Relaxed surfaces of NiCoSi (Pnma)

Miller indices refer to the conventional cell with roughly a = 4.9 Å, b = 3.7 Å, c = 7.0 Å. A slab's termination, or an adsorbate's site, needn't be the most stable one. Unless it was free, the lattice is the bulk crystal's, which may come from another functional.

A (013) slab (16 Co, 16 Ni and 16 Si atoms, net moment 19.7 μB), relaxed in r2SCAN:
48
Lattice="4.8689 0 0 0 13.1154 0 0 0 20.364" pbc="T T F"
Si 1.064 1.882 7.074
Co 1.4 4.173 7.05
Si 1.37 8.44 7.074
Co 1.034 10.731 7.05
Co 3.439 2.172 7.224
Ni 0.145 6.384 7.222
Co 3.864 8.73 7.224
Ni 2.289 12.942 7.222
Si 3.755 4.463 7.28
Si 3.549 11.021 7.28
Ni 2.59 6.506 7.428
Ni 4.713 13.064 7.428
Ni 0.165 3.166 8.962
Si 1.435 5.39 9.042
Ni 2.269 9.724 8.962
Si 0.999 11.948 9.042
Co 1.594 1.055 9.18
Co 0.841 7.613 9.18
Si 3.886 1.149 9.257
Ni 2.606 3.391 9.337
Si 3.417 7.707 9.257
Ni 4.697 9.948 9.337
Co 4.002 5.526 9.362
Co 3.301 12.083 9.362
Ni 0.172 0.041 11.027
Co 0.867 4.463 11.002
Ni 2.263 6.598 11.027
Co 1.567 11.021 11.002
Si 1.452 2.282 11.107
Si 0.982 8.84 11.107
Co 4.028 2.376 11.184
Co 3.275 8.934 11.184
Si 3.433 4.599 11.322
Si 3.87 11.156 11.322
Ni 2.6 0.265 11.402
Ni 4.704 6.823 11.402
Ni 2.279 3.483 12.936
Ni 0.156 10.04 12.936
Co 1.005 1.259 13.14
Ni 4.724 3.605 13.142
Si 1.114 5.526 13.084
Co 1.43 7.817 13.14
Ni 2.579 10.163 13.142
Si 1.32 12.084 13.084
Si 3.499 1.549 13.29
Co 3.469 5.816 13.314
Si 3.805 8.107 13.29
Co 3.835 12.373 13.314

A (013) slab with C added as an adsorbate (1 C, 16 Co, 16 Ni and 16 Si atoms, net moment 19.3 μB), relaxed in r2SCAN with the first 24 atoms held:
49
Lattice="4.8689 0 0 0 13.1154 0 0 0 20.364" pbc="T T F"
Si 1.064 1.882 5.824
Co 1.4 4.173 5.8
Si 1.37 8.44 5.824
Co 1.034 10.731 5.8
Co 3.439 2.172 5.974
Si 3.755 4.463 6.03
Ni 0.145 6.384 5.972
Co 3.864 8.73 5.974
Si 3.549 11.021 6.03
Ni 2.289 12.942 5.972
Ni 2.59 6.506 6.178
Ni 4.713 13.064 6.178
Ni 0.165 3.166 7.712
Ni 2.269 9.724 7.712
Si 1.435 5.39 7.792
Si 0.999 11.948 7.792
Co 1.594 1.055 7.93
Co 0.841 7.613 7.93
Si 3.886 1.149 8.007
Si 3.417 7.707 8.007
Ni 2.606 3.391 8.087
Co 4.002 5.526 8.112
Ni 4.697 9.948 8.087
Co 3.301 12.083 8.112
Co 1.58 11.035 9.748
Ni 0.18 0.041 9.781
Si 1.435 2.271 9.847
Co 0.865 4.457 9.755
Ni 2.283 6.583 9.777
Si 1.009 8.859 9.813
Co 4.014 2.365 9.93
Co 3.301 8.93 9.966
Ni 2.608 0.266 10.149
Si 3.453 4.578 10.053
Si 3.866 11.162 10.07
Ni 4.725 6.825 10.183
Ni 2.3 3.446 11.671
Ni 0.195 10.076 11.661
Si 1.159 5.461 11.842
Co 1.55 7.906 11.828
Si 1.356 12.106 11.833
Co 1.026 1.258 11.9
Ni 4.737 3.556 11.899
Ni 2.607 10.215 11.921
Si 3.513 1.535 12.048
Co 3.414 5.723 12.072
Co 3.869 12.385 12.064
Si 3.774 8.234 12.15
C 0.058 6.842 12.369

A (013) slab with O added as an adsorbate (16 Co, 16 Ni, 1 O and 16 Si atoms, net moment 18.5 μB), relaxed in r2SCAN with the first 24 atoms held:
49
Lattice="4.8689 0 0 0 13.1154 0 0 0 20.364" pbc="T T F"
Si 1.064 1.882 5.824
Co 1.4 4.173 5.8
Si 1.37 8.44 5.824
Co 1.034 10.731 5.8
Co 3.439 2.172 5.974
Si 3.755 4.463 6.03
Ni 0.145 6.384 5.972
Co 3.864 8.73 5.974
Si 3.549 11.021 6.03
Ni 2.289 12.942 5.972
Ni 2.59 6.506 6.178
Ni 4.713 13.064 6.178
Ni 0.165 3.166 7.712
Ni 2.269 9.724 7.712
Si 1.435 5.39 7.792
Si 0.999 11.948 7.792
Co 1.594 1.055 7.93
Co 0.841 7.613 7.93
Si 3.886 1.149 8.007
Si 3.417 7.707 8.007
Ni 2.606 3.391 8.087
Co 4.002 5.526 8.112
Ni 4.697 9.948 8.087
Co 3.301 12.083 8.112
Ni 0.162 0.045 9.759
Si 1.45 2.292 9.813
Co 0.846 4.469 9.759
Ni 2.265 6.593 9.767
Si 1.029 8.847 9.826
Co 1.591 11.048 9.792
Co 4.012 2.367 9.943
Co 3.305 8.951 9.935
Si 3.414 4.588 10.064
Ni 4.709 6.828 10.14
Si 3.872 11.171 10.085
Ni 2.593 0.252 10.196
Ni 0.195 10.009 11.631
Ni 2.215 3.5 11.689
Co 0.872 1.345 11.778
Si 1.067 5.544 11.841
Ni 4.664 3.642 11.912
Co 1.465 7.815 11.86
Si 1.321 12.167 11.856
Si 3.402 1.573 12.046
Co 3.414 5.818 12.041
Si 3.843 8.07 12.014
Ni 2.625 10.053 11.987
Co 3.985 12.46 12.089
O 2.465 11.691 12.982

A (013) slab with O added as an adsorbate (16 Co, 16 Ni, 1 O and 16 Si atoms, net moment 18.9 μB), relaxed in r2SCAN with the first 24 atoms held:
49
Lattice="4.8689 0 0 0 13.1154 0 0 0 20.364" pbc="T T F"
Si 1.064 1.882 5.824
Co 1.4 4.173 5.8
Si 1.37 8.44 5.824
Co 1.034 10.731 5.8
Co 3.439 2.172 5.974
Si 3.755 4.463 6.03
Ni 0.145 6.384 5.972
Co 3.864 8.73 5.974
Si 3.549 11.021 6.03
Ni 2.289 12.942 5.972
Ni 2.59 6.506 6.178
Ni 4.713 13.064 6.178
Ni 0.165 3.166 7.712
Ni 2.269 9.724 7.712
Si 1.435 5.39 7.792
Si 0.999 11.948 7.792
Co 1.594 1.055 7.93
Co 0.841 7.613 7.93
Si 3.886 1.149 8.007
Si 3.417 7.707 8.007
Ni 2.606 3.391 8.087
Co 4.002 5.526 8.112
Ni 4.697 9.948 8.087
Co 3.301 12.083 8.112
Co 1.597 11.018 9.74
Ni 0.185 0.032 9.771
Si 1.385 2.281 9.843
Co 0.837 4.47 9.75
Ni 2.251 6.598 9.763
Si 0.993 8.84 9.834
Co 3.281 8.933 9.94
Co 3.975 2.365 9.968
Si 3.401 4.596 10.05
Si 3.885 11.15 10.07
Ni 2.605 0.276 10.214
Ni 4.692 6.833 10.15
Ni 2.161 3.572 11.679
Ni 0.23 10.029 11.674
Si 1.033 5.593 11.831
Si 1.506 12.074 11.804
Co 0.875 1.248 11.892
Ni 4.614 3.696 11.873
Co 1.481 7.85 11.863
Ni 2.659 10.158 11.92
Si 3.21 1.667 12.041
Co 3.392 5.844 12.044
Si 3.852 8.114 12.041
Co 4.08 12.288 12.088
O 4.187 0.86 13.084
